Relaxed structures from a DFT study of W on Hf's site in HfZrO4 (P21)

They can include metastable forms and reference structures, such as a clean host or a free molecule. Learned potentials proposed many of the starting structures, and made any amorphous part.

A periodic cell (Hf15O64WZr16, charge -4), relaxed in r2SCAN:
96
Lattice="-0.0046 0 10.5321 10.0993 0 5.2652 -0.0023 10.1551 5.266" pbc="T T T"
O 2.202 0.766 1.848
Zr 1.187 2.484 2.365
Zr 3.809 0.025 2.724
O 2.863 3.283 3.296
O 5.186 1.279 3.749
O 0.2 1.268 3.852
O 0.201 6.345 3.922
O 0.149 3.819 4.066
O 2.834 0.771 4.506
O 7.844 0.755 4.524
O 2.858 5.731 4.621
Hf 3.825 2.562 5.046
Hf 1.162 0.049 5.435
Hf 6.176 0.034 5.4
Hf 1.13 5.066 5.454
O 2.17 3.308 5.935
O 7.254 3.27 5.947
O 2.312 8.258 6.166
O 4.938 1.385 6.309
O 4.846 6.388 6.477
O 9.703 1.364 6.585
O 4.855 3.858 6.68
O 2.2 0.861 7.061
O 7.148 0.644 7.189
O 2.103 5.785 7.221
O 7.202 5.809 7.194
Zr 1.188 2.547 7.743
Zr 6.185 2.5 7.699
Zr 6.201 7.66 7.7
Zr 1.116 7.64 7.781
Zr 8.94 0.015 7.981
Zr 8.941 5.109 8.047
Zr 3.852 5.156 8.05
O 7.903 3.264 8.572
O 2.863 3.381 8.578
O 7.904 8.315 8.608
O 2.854 8.356 8.662
O 0.043 1.312 8.969
O 5.174 1.266 9.097
O 5.235 6.383 9.123
O 0.168 6.355 9.166
O 0.167 3.818 9.345
O 5.229 3.843 9.314
O 0.18 8.899 9.331
O 5.237 8.903 9.29
O 2.703 1.008 9.671
O 7.88 0.76 9.776
O 7.902 5.813 9.832
O 2.834 5.888 9.859
Hf 8.902 2.542 10.31
Hf 3.845 2.596 10.305
Hf 8.887 7.622 10.395
Hf 3.88 7.684 10.38
Hf 6.183 0.053 10.642
Hf 1.139 5.111 10.722
Hf 6.219 5.091 10.68
O 2.188 3.332 11.19
O 7.226 3.284 11.195
O 7.221 8.343 11.22
O 2.25 8.483 11.299
O 4.828 1.326 11.65
O 9.87 1.29 11.665
O 4.893 6.367 11.683
O 9.865 6.332 11.763
O 9.893 3.807 11.947
O 4.844 3.867 11.931
O 9.877 8.812 11.944
O 4.886 8.958 11.852
O 7.178 0.758 12.403
O 7.198 5.774 12.447
O 2.083 5.714 12.463
Zr 6.186 2.584 12.979
Zr 6.179 7.659 12.99
Zr 1.317 7.683 13.141
Zr 8.87 0.014 13.262
Zr 3.836 5.189 13.327
Zr 8.881 5.084 13.357
Zr 3.647 9.92 13.429
O 3.419 7.657 13.468
O 7.881 3.284 13.854
O 7.938 8.26 13.862
O 5.348 6.294 14.44
O 5.212 3.811 14.596
O 0.064 8.883 14.56
O 5.328 8.885 14.554
O 7.923 5.797 15.138
W 1.712 9.542 15.37
Hf 3.836 7.596 15.49
Hf 8.935 2.478 15.616
Hf 8.919 7.643 15.65
Hf 6.215 5.071 15.982
O 7.269 8.413 16.504
O 9.862 6.385 17.03
O 9.925 3.853 17.188
O 4.889 8.949 17.165
O 9.938 8.928 17.183

A periodic cell (Hf31O128WZr32, charge -3, atomic moments summing to 1 μB), relaxed in r2SCAN:
192
Lattice="10.1016 -10.1551 -0.0009 -10.1016 -10.1551 0.0009 -10.097 0 -10.5312" pbc="T T T"
Hf -13.983 -15.228 -10.36
Hf -8.937 -15.158 -10.374
Hf -13.965 -10.153 -10.371
Hf -3.862 -10.157 -10.355
Hf -8.913 -10.128 -10.368
Hf -13.959 -5.085 -10.359
Hf -8.903 -5.016 -10.337
W -18.552 -10.589 -10.068
O -8.178 -2.491 -10.029
O -7.918 -6.92 -9.872
O -7.884 -16.872 -9.842
O -2.826 -11.96 -9.841
O -12.908 -11.94 -9.822
O -7.885 -11.932 -9.846
O -12.942 -6.875 -9.844
O -2.855 -6.88 -9.84
O -5.244 -13.963 -9.351
O -15.319 -8.911 -9.377
O -10.3 -13.895 -9.323
O -10.283 -8.862 -9.35
O -5.25 -8.881 -9.346
O -10.381 -3.821 -9.281
O -5.268 -3.827 -9.301
O -10.286 -16.401 -9.155
O -0.153 -11.406 -9.177
O -0.338 -8.756 -9.199
O -5.23 -16.513 -9.108
O -15.241 -11.487 -9.144
O -10.257 -11.383 -9.138
O -5.223 -11.428 -9.13
O -5.231 -6.354 -9.127
O -10.289 -6.339 -9.141
O -7.864 -19.297 -8.783
O -12.995 -14.533 -8.607
O -7.938 -14.46 -8.607
O -2.92 -14.548 -8.589
O -2.93 -9.485 -8.583
O -12.967 -9.444 -8.624
O -7.934 -9.448 -8.612
O -8.016 -4.575 -8.51
Zr -8.964 -17.694 -8.126
Zr -3.838 -12.686 -8.072
Zr -8.908 -12.648 -8.065
Zr -13.996 -7.646 -8.058
Zr -8.903 -7.577 -8.088
Zr -3.847 -7.612 -8.078
Zr -8.915 -2.566 -8.077
Zr -13.951 -12.696 -8.037
Zr -16.54 -10.346 -7.917
Zr -1.123 -10.105 -7.772
Zr -11.279 -15.187 -7.725
Zr -6.241 -15.22 -7.743
Zr -11.272 -10.129 -7.746
Zr -6.216 -10.132 -7.742
Zr -11.288 -5.065 -7.728
Zr -6.227 -5.079 -7.71
O -7.237 -17.017 -7.181
O -12.229 -11.986 -7.193
O -7.194 -11.962 -7.191
O -2.133 -11.997 -7.206
O -7.172 -6.962 -7.203
O -12.267 -6.919 -7.201
O -2.156 -6.882 -7.191
O -7.096 -2.093 -7.247
O -9.905 -13.931 -6.665
O -4.877 -13.949 -6.676
O -14.944 -8.873 -6.657
O -9.905 -8.87 -6.705
O -4.858 -8.879 -6.669
O 0.226 -8.852 -6.649
O -9.93 -3.805 -6.614
O -4.827 -3.83 -6.636
O -9.927 -16.458 -6.464
O -4.872 -16.485 -6.467
O -14.942 -11.444 -6.467
O -9.891 -11.401 -6.472
O -4.834 -11.411 -6.473
O 0.202 -11.395 -6.47
O -4.843 -6.351 -6.458
O -9.904 -6.339 -6.47
O 2.838 -9.482 -6.056
O -7.251 -14.468 -5.96
O -2.217 -14.478 -5.964
O -12.289 -9.423 -5.976
O -7.229 -9.42 -5.967
O -2.184 -9.392 -5.979
O -2.188 -4.32 -5.954
O -7.207 -4.409 -5.909
Hf -6.228 -17.813 -5.506
Hf -11.273 -7.614 -5.452
Hf -11.256 -12.671 -5.427
Hf -6.214 -12.672 -5.441
Hf -1.165 -12.677 -5.446
Hf -6.22 -7.612 -5.432
Hf -1.165 -7.6 -5.443
Hf -6.187 -2.559 -5.425
Hf -8.914 -15.222 -5.09
Hf -3.89 -15.227 -5.097
Hf -14.004 -10.138 -5.136
Hf -8.912 -10.138 -5.109
Hf -3.864 -10.136 -5.105
Hf 1.175 -10.131 -5.117
Hf -8.931 -5.074 -5.086
Hf -3.864 -5.077 -5.09
O -2.841 -17.017 -4.58
O -7.899 -11.951 -4.575
O 2.212 -11.961 -4.606
O -2.841 -11.931 -4.571
O -7.901 -6.882 -4.581
O -2.841 -6.874 -4.565
O 2.196 -6.897 -4.593
O -2.838 -1.798 -4.567
O -5.248 -13.943 -4.067
O -0.201 -13.941 -4.052
O -10.274 -8.875 -4.13
O -5.24 -8.873 -4.066
O -0.199 -8.864 -4.063
O 4.837 -8.888 -4.079
O -0.184 -3.786 -4.057
O -5.223 -3.804 -4.047
O -5.223 -16.5 -3.872
O -0.185 -16.488 -3.859
O -10.278 -11.403 -3.88
O -5.228 -11.403 -3.88
O -0.17 -11.405 -3.871
O 4.89 -11.417 -3.861
O -5.221 -6.336 -3.853
O -0.175 -6.328 -3.86
O -2.883 -19.581 -3.365
O -7.944 -9.454 -3.351
O 2.164 -9.45 -3.367
O -7.95 -14.552 -3.329
O -2.904 -14.507 -3.343
O 2.156 -14.515 -3.336
O -2.885 -9.433 -3.35
O -2.876 -4.363 -3.342
Zr -3.858 -17.756 -2.808
Zr -8.915 -12.651 -2.785
Zr -3.88 -12.66 -2.796
Zr 1.195 -12.668 -2.817
Zr -8.925 -7.606 -2.784
Zr -3.874 -7.602 -2.785
Zr 1.197 -7.59 -2.811
Zr -3.832 -2.518 -2.793
Zr -6.223 -15.221 -2.467
Zr -1.192 -15.206 -2.461
Zr -11.257 -10.122 -2.464
Zr -1.173 -10.123 -2.474
Zr 3.88 -10.131 -2.482
Zr -6.229 -5.062 -2.454
Zr -6.249 -10.142 -2.434
Zr -1.17 -5.051 -2.448
O -7.143 -12.063 -1.974
O 2.926 -6.957 -1.966
O -2.196 -17.002 -1.921
O -2.153 -11.963 -1.936
O 2.905 -11.97 -1.944
O -7.207 -6.886 -1.929
O -2.151 -6.895 -1.927
O -2.116 -1.828 -1.913
O -10.082 -8.746 -1.539
O -4.859 -13.931 -1.386
O 0.177 -13.916 -1.411
O -4.875 -8.871 -1.421
O 0.194 -8.859 -1.414
O 5.236 -8.875 -1.416
O -4.856 -3.797 -1.409
O 0.19 -3.788 -1.392
O -4.849 -16.489 -1.203
O 0.199 -16.439 -1.197
O -9.802 -11.38 -1.216
O -4.833 -11.39 -1.222
O 0.207 -11.389 -1.212
O 5.262 -11.415 -1.208
O -4.87 -6.34 -1.182
O 0.215 -6.312 -1.196
O -2.204 -14.461 -0.69
O 2.846 -14.438 -0.72
O -2.192 -9.397 -0.714
O 2.862 -9.419 -0.714
O 7.875 -9.409 -0.7
O -7.304 -9.348 -0.739
O 2.93 -4.495 -0.692
O -2.196 -4.331 -0.7
Hf -1.148 -17.787 -0.177
Hf -1.169 -12.659 -0.181
Hf 3.891 -12.68 -0.179
Hf -1.16 -7.585 -0.17
Hf 3.879 -7.603 -0.185
Hf -1.092 -2.479 -0.17
Hf -6.254 -12.68 -0.145
Hf -6.283 -7.629 -0.14

A periodic cell (Hf15O64WZr16, charge -3, atomic moments summing to 1 μB), relaxed in r2SCAN:
96
Lattice="-0.0046 0 10.5321 10.0993 0 5.2652 -0.0023 10.1551 5.266" pbc="T T T"
O 2.165 0.661 1.697
Zr 1.183 2.487 2.365
Zr 3.822 0.048 2.723
O 2.883 3.234 3.29
O 5.191 1.295 3.777
O 0.212 1.27 3.886
O 0.203 6.336 3.904
O 0.172 3.812 4.087
O 2.817 0.755 4.469
O 7.848 0.754 4.56
O 2.911 5.667 4.653
Hf 3.845 2.568 5.059
Hf 1.148 0.046 5.434
Hf 6.164 0.033 5.438
Hf 1.165 5.06 5.476
O 2.098 8.085 5.909
O 2.183 3.27 5.968
O 7.268 3.291 5.979
O 4.937 1.403 6.331
O 4.878 6.404 6.497
O 9.691 1.383 6.633
O 4.87 3.878 6.688
O 2.197 0.797 7.061
O 7.131 0.641 7.225
O 2.128 5.794 7.224
O 7.222 5.824 7.208
Zr 6.186 2.513 7.719
Zr 1.121 7.643 7.734
Zr 6.234 7.675 7.731
Zr 1.262 2.512 7.804
Zr 8.928 0.027 8.021
Zr 8.93 5.081 8.078
Zr 3.877 5.19 8.064
O 7.926 3.25 8.598
O 2.895 3.455 8.589
O 2.872 8.345 8.569
O 7.941 8.332 8.622
O 0.13 1.23 9.105
O 0.177 6.351 9.141
O 5.169 1.288 9.15
O 5.256 6.418 9.161
O 5.277 3.88 9.32
O 0.172 8.9 9.321
O 5.226 8.936 9.296
O 0.184 3.795 9.368
O 2.652 1.225 9.61
O 7.887 0.765 9.819
O 7.911 5.816 9.848
O 2.859 5.893 9.867
Hf 3.897 2.672 10.329
Hf 8.925 2.552 10.357
Hf 8.917 7.63 10.406
Hf 3.873 7.699 10.376
Hf 6.187 0.057 10.666
Hf 1.167 5.107 10.707
Hf 6.228 5.132 10.725
O 2.213 3.35 11.228
O 7.25 3.308 11.23
O 7.199 8.334 11.218
O 2.177 8.402 11.235
O 4.817 1.337 11.681
O 9.872 1.29 11.736
O 4.849 6.404 11.739
O 9.857 6.324 11.763
O 4.867 3.885 11.947
O 9.857 8.857 11.925
O 4.812 8.961 11.903
O 9.941 3.798 11.984
O 7.174 0.734 12.437
O 2.092 5.733 12.467
O 7.192 5.792 12.481
Zr 6.204 2.586 13.002
Zr 1.19 7.64 13.031
Zr 6.172 7.69 12.996
Zr 8.887 0.026 13.32
Zr 8.902 5.069 13.349
Zr 3.825 5.173 13.36
Zr 3.579 9.967 13.588
O 3.154 7.785 13.676
O 7.913 3.252 13.875
O 7.926 8.286 13.873
O 5.305 6.339 14.451
O 5.236 3.825 14.604
O 0.155 8.832 14.572
O 5.289 8.89 14.581
O 7.931 5.795 15.142
Hf 8.934 2.496 15.647
Hf 3.881 7.618 15.608
Hf 8.906 7.639 15.626
W 1.594 9.858 15.556
Hf 6.226 5.081 15.991
O 7.248 8.396 16.503
O 9.902 6.403 17.019
O 9.948 3.86 17.206
O 4.865 8.927 17.181
O 9.9 8.932 17.182

A periodic cell (Hf15O64WZr16, charge +2), relaxed in HSE06:
96
Lattice="-0.0046 0 10.5321 10.0993 0 5.2652 -0.0023 10.1551 5.266" pbc="T T T"
O 2.081 0.611 1.866
Zr 1.191 2.546 2.487
O 2.873 3.259 3.335
O 0.137 1.272 3.82
O 5.225 1.271 3.847
O 0.177 6.39 3.848
O 0.197 3.822 4.051
O 2.819 0.758 4.514
O 7.92 0.753 4.545
O 2.844 5.841 4.539
Hf 3.877 2.541 5.094
Hf 6.24 0.007 5.422
Hf 1.171 5.093 5.436
O 2.14 8.509 5.906
O 2.205 3.304 5.991
O 7.238 3.278 5.983
O 10.006 1.203 6.354
O 4.871 1.262 6.453
O 4.875 6.354 6.467
O 4.872 3.805 6.686
O 2.194 0.739 7.198
O 7.246 0.748 7.178
O 7.243 5.824 7.179
O 2.2 5.875 7.154
Zr 6.224 2.541 7.741
Zr 1.189 2.555 7.721
Zr 6.249 7.621 7.729
Zr 1.165 7.628 7.767
Zr 3.867 5.09 8.046
Zr 8.922 5.084 8.06
Zr 3.876 10.143 8.076
O 2.864 3.252 8.637
O 7.909 3.284 8.617
O 2.873 8.335 8.588
O 7.968 8.354 8.619
O 5.1 1.267 9.118
O 0.185 6.346 9.111
O 5.231 6.35 9.103
O 0.244 1.226 9.171
O 0.175 3.798 9.312
O 5.242 3.82 9.323
O 5.233 8.897 9.312
O 0.168 8.883 9.37
O 7.855 0.761 9.817
O 2.856 5.803 9.81
O 7.917 5.831 9.823
O 2.643 0.642 9.909
Hf 3.88 7.597 10.345
Hf 3.902 2.607 10.384
Hf 8.912 2.55 10.354
Hf 8.912 7.614 10.382
W 1.152 0.014 10.722
Hf 1.181 5.044 10.688
Hf 6.238 5.086 10.695
Hf 1.171 10.145 10.717
O 7.232 3.277 11.248
O 2.219 8.37 11.235
O 2.189 3.25 11.256
O 7.255 8.371 11.255
O 4.799 1.264 11.738
O 9.905 1.273 11.747
O 4.868 6.354 11.736
O 9.916 6.376 11.748
O 4.858 3.814 11.93
O 9.92 3.824 11.935
O 4.887 8.889 11.936
O 9.963 8.939 11.96
O 2.181 5.788 12.433
O 7.202 0.723 12.461
O 7.224 5.805 12.452
Zr 6.224 2.547 13.001
Zr 1.225 7.578 12.983
Zr 6.235 7.609 13.002
Zr 8.899 0.014 13.328
Zr 3.874 5.091 13.333
Zr 8.918 5.086 13.324
Zr 3.878 10.112 13.257
Zr 8.874 10.132 13.371
O 7.924 3.252 13.874
O 2.895 8.322 13.854
O 7.931 8.333 13.886
O 5.22 6.362 14.391
O 5.228 3.818 14.584
O 5.228 8.891 14.589
O 0.245 8.975 14.737
O 7.906 5.809 15.084
Hf 8.898 2.552 15.61
Hf 3.875 7.614 15.621
Hf 8.918 7.589 15.658
Hf 6.225 5.076 15.972
Hf 6.195 10.152 15.978
O 7.248 8.377 16.517
O 9.928 6.317 16.994
O 9.907 3.758 17.219
O 4.852 8.878 17.207
O 9.953 8.872 17.278

A periodic cell (Hf15O64WZr16, charge +1, net moment 1 μB), relaxed in HSE06:
96
Lattice="-0.0046 0 10.5321 10.0993 0 5.2652 -0.0023 10.1551 5.266" pbc="T T T"
O 2.129 0.668 1.858
Zr 1.191 2.547 2.478
Zr 3.879 0 2.798
O 2.882 3.255 3.337
O 0.159 1.272 3.837
O 0.175 6.363 3.846
O 5.231 1.27 3.852
O 0.195 3.812 4.058
O 2.836 0.751 4.515
O 2.849 5.835 4.545
O 7.926 0.741 4.557
Hf 3.875 2.54 5.097
Hf 6.234 0.005 5.431
Hf 1.176 5.085 5.434
O 2.132 8.476 5.91
O 2.203 3.296 5.989
O 7.246 3.278 5.982
O 10 1.231 6.412
O 4.867 1.269 6.466
O 4.871 6.355 6.464
O 4.876 3.812 6.684
O 2.187 0.735 7.171
O 7.243 0.743 7.18
O 7.233 5.812 7.184
O 2.195 5.865 7.158
Zr 1.194 2.542 7.738
Zr 6.225 2.544 7.74
Zr 6.245 7.621 7.729
Zr 1.167 7.626 7.751
Zr 3.865 5.09 8.054
Zr 8.916 5.081 8.064
O 2.868 3.273 8.622
O 7.917 3.27 8.618
O 2.871 8.342 8.581
O 7.955 8.347 8.61
O 5.161 1.267 9.119
O 0.179 6.348 9.106
O 5.227 6.352 9.105
O 0.246 1.227 9.177
O 0.18 3.799 9.324
O 5.233 3.811 9.327
O 0.178 8.886 9.333
O 5.232 8.896 9.312
O 2.732 0.721 9.84
O 7.886 0.747 9.817
O 2.851 5.819 9.811
O 7.91 5.823 9.822
Hf 8.919 2.542 10.363
Hf 3.872 2.558 10.373
Hf 3.872 7.611 10.352
Hf 8.924 7.622 10.363
W 1.184 0.004 10.733
Hf 1.181 5.063 10.695
Hf 6.232 5.079 10.697
Hf 1.174 10.152 10.705
O 7.242 3.276 11.248
O 2.201 8.364 11.232
O 7.246 8.363 11.243
O 2.192 3.276 11.252
O 4.839 1.267 11.743
O 4.863 6.355 11.732
O 9.915 6.367 11.741
O 9.909 1.274 11.756
O 4.865 3.809 11.939
O 9.93 3.817 11.948
O 4.877 8.896 11.941
O 9.938 8.923 11.921
O 2.174 5.795 12.445
O 7.22 0.713 12.463
O 7.218 5.799 12.457
Zr 6.234 2.542 12.999
Zr 1.2 7.608 12.998
Zr 6.232 7.618 12.996
Zr 8.924 0.006 13.345
Zr 3.867 5.085 13.325
Zr 8.91 5.079 13.326
Zr 3.854 10.141 13.306
Zr 8.897 10.147 13.345
O 7.932 3.245 13.877
O 2.896 8.323 13.855
O 7.933 8.339 13.87
O 5.216 6.361 14.385
O 5.233 3.815 14.588
O 5.234 8.89 14.591
O 0.25 8.916 14.653
O 7.907 5.813 15.085
Hf 8.913 2.538 15.625
Hf 3.872 7.62 15.618
Hf 8.919 7.603 15.64
Hf 6.227 5.077 15.967
Hf 6.218 10.152 15.975
O 7.241 8.359 16.506
O 9.919 6.334 16.997
O 9.912 3.778 17.222
O 4.856 8.881 17.206
O 9.934 8.883 17.238

A periodic cell (Hf15O64WZr16, net moment 2 μB), relaxed in HSE06:
96
Lattice="-0.0046 0 10.5321 10.0993 0 5.2652 -0.0023 10.1551 5.266" pbc="T T T"
O 2.174 0.739 1.886
Zr 1.195 2.539 2.456
Zr 3.862 0.007 2.787
O 2.872 3.267 3.349
O 5.222 1.272 3.847
O 0.173 6.358 3.847
O 0.173 1.278 3.851
O 0.184 3.814 4.062
O 2.845 0.745 4.538
O 7.906 0.74 4.557
O 2.852 5.827 4.559
Hf 3.87 2.539 5.096
Hf 1.17 0.007 5.432
Hf 6.22 0.001 5.434
Hf 1.176 5.076 5.434
O 2.196 3.286 5.986
O 7.244 3.274 5.98
O 2.187 8.444 5.968
O 9.925 1.24 6.472
O 4.856 1.274 6.471
O 4.866 6.354 6.469
O 4.872 3.814 6.688
O 2.167 0.725 7.178
O 7.219 0.722 7.189
O 2.185 5.839 7.173
O 7.225 5.801 7.191
Zr 1.18 2.54 7.748
Zr 6.223 2.539 7.738
Zr 1.177 7.629 7.734
Zr 6.237 7.622 7.731
Zr 8.909 0.008 8.067
Zr 3.862 5.087 8.064
Zr 8.916 5.079 8.066
O 2.865 3.269 8.613
O 7.92 3.26 8.613
O 2.87 8.344 8.6
O 7.939 8.342 8.605
O 5.202 1.266 9.118
O 0.175 6.357 9.107
O 5.225 6.35 9.111
O 0.201 1.26 9.161
O 0.183 3.813 9.33
O 5.224 3.803 9.332
O 0.184 8.894 9.31
O 5.232 8.89 9.319
O 2.809 0.714 9.82
O 7.902 0.741 9.819
O 2.85 5.825 9.816
O 7.905 5.814 9.824
Hf 3.849 2.519 10.367
Hf 8.923 2.541 10.364
Hf 3.869 7.62 10.36
Hf 8.926 7.624 10.352
Hf 1.177 5.083 10.703
Hf 6.222 5.071 10.7
O 2.2 3.306 11.249
O 7.243 3.277 11.246
O 2.187 8.365 11.235
O 7.237 8.352 11.235
O 4.862 1.27 11.737
O 4.859 6.35 11.733
O 9.912 6.358 11.735
O 9.905 1.277 11.755
O 4.867 8.892 11.945
O 9.916 8.899 11.91
O 4.871 3.807 11.954
O 9.926 3.816 11.953
O 7.223 0.714 12.456
O 2.171 5.806 12.454
O 7.218 5.796 12.457
Zr 6.233 2.537 13.002
Zr 1.179 7.623 12.995
Zr 6.226 7.622 12.995
Zr 8.923 0.01 13.345
Zr 3.859 5.082 13.329
Zr 8.912 5.081 13.331
Zr 3.839 10.153 13.343
O 7.928 3.253 13.879
O 2.887 8.315 13.863
O 7.929 8.335 13.864
O 5.22 6.352 14.381
O 5.232 3.812 14.596
O 0.22 8.905 14.587
O 5.235 8.884 14.594
O 7.906 5.814 15.089
Hf 8.924 2.533 15.633
Hf 3.869 7.622 15.626
Hf 8.92 7.617 15.627
Hf 6.224 5.077 15.969
W 1.148 10.127 16.008
Hf 6.224 10.154 15.969
O 7.236 8.349 16.502
O 9.907 6.348 17
O 9.917 3.796 17.214
O 4.868 8.888 17.213
O 9.914 8.893 17.207

A periodic cell (Hf15O64WZr16, charge -1, net moment 3 μB), relaxed in HSE06:
96
Lattice="-0.0046 0 10.5321 10.0993 0 5.2652 -0.0023 10.1551 5.266" pbc="T T T"
O 2.222 0.773 1.973
Zr 1.176 2.555 2.446
Zr 3.894 0.015 2.81
O 2.877 3.248 3.341
O 0.182 1.29 3.834
O 5.234 1.28 3.861
O 0.183 6.371 3.868
O 0.189 3.83 4.058
O 2.88 0.732 4.583
O 7.878 0.737 4.566
O 2.885 5.766 4.569
Hf 3.866 2.544 5.107
Hf 1.185 0.008 5.427
Hf 1.184 5.085 5.449
Hf 6.216 0.009 5.453
O 2.181 8.137 5.945
O 2.182 3.272 5.962
O 7.239 3.264 5.978
O 4.853 1.281 6.489
O 9.913 1.28 6.472
O 4.874 6.335 6.478
O 4.872 3.81 6.697
O 2.151 0.713 7.205
O 7.215 0.72 7.2
O 2.155 5.743 7.229
O 7.223 5.797 7.197
Zr 1.161 2.549 7.735
Zr 6.227 2.538 7.742
Zr 6.235 7.617 7.74
Zr 1.19 7.6 7.75
Zr 3.826 0.008 8.11
Zr 8.928 0.025 8.06
Zr 3.864 5.064 8.085
Zr 8.919 5.096 8.075
O 2.874 3.242 8.614
O 7.923 3.269 8.606
O 7.932 8.32 8.615
O 2.875 8.354 8.609
O 0.019 1.393 8.97
O 5.217 1.269 9.129
O 0.168 6.375 9.138
O 5.225 6.35 9.121
O 5.221 3.803 9.345
O 0.189 3.852 9.336
O 0.183 8.911 9.324
O 5.243 8.89 9.328
O 7.901 0.75 9.813
O 2.849 5.834 9.832
O 7.909 5.812 9.83
O 2.841 0.707 9.868
Hf 3.83 2.501 10.374
Hf 8.927 2.551 10.359
Hf 3.868 7.626 10.372
Hf 8.933 7.639 10.363
Hf 6.227 0.01 10.703
Hf 1.166 5.108 10.717
Hf 6.223 5.075 10.706
O 7.242 3.28 11.242
O 2.181 8.352 11.245
O 7.227 8.352 11.241
O 2.199 3.328 11.251
O 4.874 1.272 11.75
O 9.921 1.272 11.676
O 4.854 6.35 11.738
O 9.903 6.341 11.751
O 9.903 3.813 11.949
O 4.879 3.81 11.965
O 9.874 8.848 11.957
O 4.854 8.894 11.956
O 7.225 0.736 12.452
O 2.158 5.814 12.479
O 7.216 5.806 12.459
Zr 6.238 2.551 13.008
Zr 6.231 7.633 12.996
Zr 1.173 7.654 13.029
Zr 8.919 0.016 13.333
Zr 3.85 5.07 13.329
Zr 8.912 5.095 13.34
O 7.893 3.314 13.892
O 2.901 8.307 13.87
O 7.921 8.347 13.88
O 5.23 6.342 14.375
O 5.224 3.811 14.604
O 0.199 8.938 14.622
O 5.253 8.887 14.592
O 7.903 5.84 15.102
Hf 8.944 2.517 15.618
Hf 3.91 7.582 15.614
Hf 8.918 7.641 15.633
Hf 6.24 5.056 15.971
W 1.251 9.967 16.209
O 7.237 8.366 16.52
O 9.898 6.373 17.024
O 9.911 3.831 17.21
O 4.856 8.883 17.211
O 9.919 8.903 17.219

A periodic cell (Hf15O64WZr16, charge -2, net moment 2 μB), relaxed in HSE06:
96
Lattice="-0.0046 0 10.5321 10.0993 0 5.2652 -0.0023 10.1551 5.266" pbc="T T T"
O 2.354 1.051 1.862
Zr 1.164 2.634 2.433
O 2.864 3.284 3.356
O 0.207 1.323 3.821
O 5.202 1.262 3.84
O 0.184 6.387 3.875
O 0.178 3.864 4.062
O 2.856 0.701 4.551
O 7.87 0.75 4.566
O 2.909 5.732 4.567
Hf 3.865 2.529 5.088
Hf 1.171 0.015 5.436
Hf 6.205 0.003 5.441
Hf 1.196 5.106 5.465
O 2.128 7.992 5.833
W 1.314 9.905 5.889
O 2.174 3.249 5.951
O 7.235 3.258 5.978
O 4.849 1.271 6.474
O 9.964 1.289 6.465
O 4.874 6.322 6.483
O 4.869 3.794 6.708
O 2.148 0.708 7.213
O 7.227 0.723 7.19
O 2.165 5.696 7.237
O 7.214 5.796 7.202
Zr 6.223 2.521 7.748
Zr 1.158 2.561 7.73
Zr 6.217 7.619 7.745
Zr 1.207 7.679 7.689
Zr 3.792 10.111 8.038
Zr 8.968 0.037 8.051
Zr 3.862 5.042 8.107
Zr 8.909 5.118 8.084
O 2.877 3.192 8.626
O 7.916 3.276 8.604
O 2.943 8.274 8.613
O 7.934 8.315 8.611
O 0.005 1.426 8.958
O 5.209 1.255 9.117
O 5.238 6.329 9.13
O 0.162 6.415 9.153
O 0.191 3.88 9.332
O 0.157 8.945 9.343
O 5.256 8.881 9.319
O 5.201 3.776 9.378
O 7.91 0.763 9.804
O 2.86 5.823 9.845
O 7.903 5.797 9.836
O 2.857 0.628 9.913
Hf 3.785 2.453 10.424
Hf 8.932 2.565 10.355
Hf 3.881 7.616 10.381
Hf 8.933 7.644 10.356
Hf 6.242 0.003 10.693
Hf 6.219 5.05 10.716
Hf 1.151 5.161 10.708
O 7.249 3.269 11.247
O 2.19 3.416 11.234
O 2.173 8.347 11.232
O 7.198 8.335 11.225
O 4.929 1.253 11.727
O 9.921 1.285 11.669
O 4.856 6.332 11.742
O 9.902 6.346 11.757
O 9.902 3.825 11.947
O 9.774 8.847 11.912
O 4.879 3.781 11.991
O 4.849 8.893 11.953
O 7.251 0.722 12.453
O 2.146 5.835 12.491
O 7.221 5.804 12.462
Zr 6.238 2.521 13.021
Zr 6.238 7.633 12.99
Zr 1.17 7.676 13.05
Zr 3.848 5.068 13.324
Zr 8.928 5.119 13.346
Zr 8.939 0.019 13.355
Zr 3.817 10.154 13.388
O 2.925 8.288 13.845
O 7.892 3.325 13.896
O 7.913 8.354 13.884
O 5.24 6.332 14.374
O 5.223 3.798 14.616
O 5.264 8.88 14.583
O 0.209 8.959 14.659
O 7.899 5.843 15.111
Hf 8.95 2.527 15.61
Hf 3.923 7.561 15.599
Hf 8.917 7.649 15.63
Hf 6.238 5.045 15.976
O 7.229 8.36 16.527
O 9.883 6.403 17.046
O 9.881 3.86 17.193
O 4.832 8.861 17.188
O 9.92 8.918 17.232
